Relaxed surfaces of CdBe4Te5 (I-4m2)

Miller indices refer to the conventional cell with roughly a = 4.1 Å, c = 29.8 Å. A slab's termination, or an adsorbate's site, needn't be the most stable one. Unless it was free, the lattice is the bulk crystal's, which may come from another functional.

A (116) slab (20 Be, 5 Cd and 25 Te atoms), relaxed in r2SCAN+rVV10 with the first 22 atoms held:
50
Lattice="5.7614 0 0 0 17.1435 0 0 0 28.4535" pbc="T T F"
Be 2.881 7.589 11.62
Te 4.321 16.593 11.872
Te 1.44 5.667 12.166
Cd 0 14.239 12.166
Te 4.321 11.885 12.459
Be 2.881 3.746 12.712
Be 0 9.988 13.02
Te 1.44 1.823 13.257
Te 4.321 8.059 13.562
Be 2.881 17.038 13.8
Be 0 6.137 14.108
Te 1.44 15.141 14.36
Te 4.321 4.215 14.654
Cd 2.881 12.787 14.654
Te 1.44 10.433 14.947
Be 0 2.294 15.2
Be 2.881 8.535 15.508
Te 4.321 0.371 15.745
Te 1.44 6.607 16.05
Be 0 15.586 16.288
Be 2.881 4.685 16.595
Te 4.321 13.689 16.848
Te 4.178 14.604 7.26
Cd 5.637 16.642 8.043
Te 4.232 10.867 8.53
Be 5.318 12.97 8.59
Te 1.446 1.224 9.224
Te 4.213 7.054 9.609
Cd 2.819 15.906 9.579
Be 5.367 9.113 9.666
Te 1.472 13.42 9.935
Be 2.881 11.448 10.502
Te 4.244 3.238 10.742
Be 5.355 5.306 10.723
Te 1.458 9.528 11.094
Be 0.01 1.422 11.297
Te 1.449 2.78 17.106
Cd 0.078 10.97 17.311
Be 5.318 6.993 17.501
Be 2.897 0.903 17.697
Te 3.993 8.947 17.668
Te 1.42 16.131 18.186
Be 5.362 3.176 18.549
Te 4.209 5.221 18.606
Be 2.74 14.132 18.747
Be 5.473 13.383 19.151
Te 1.592 12.063 19.404
Be 5.281 16.534 19.585
Te 4.196 1.469 19.699
Te 4.233 14.688 20.632
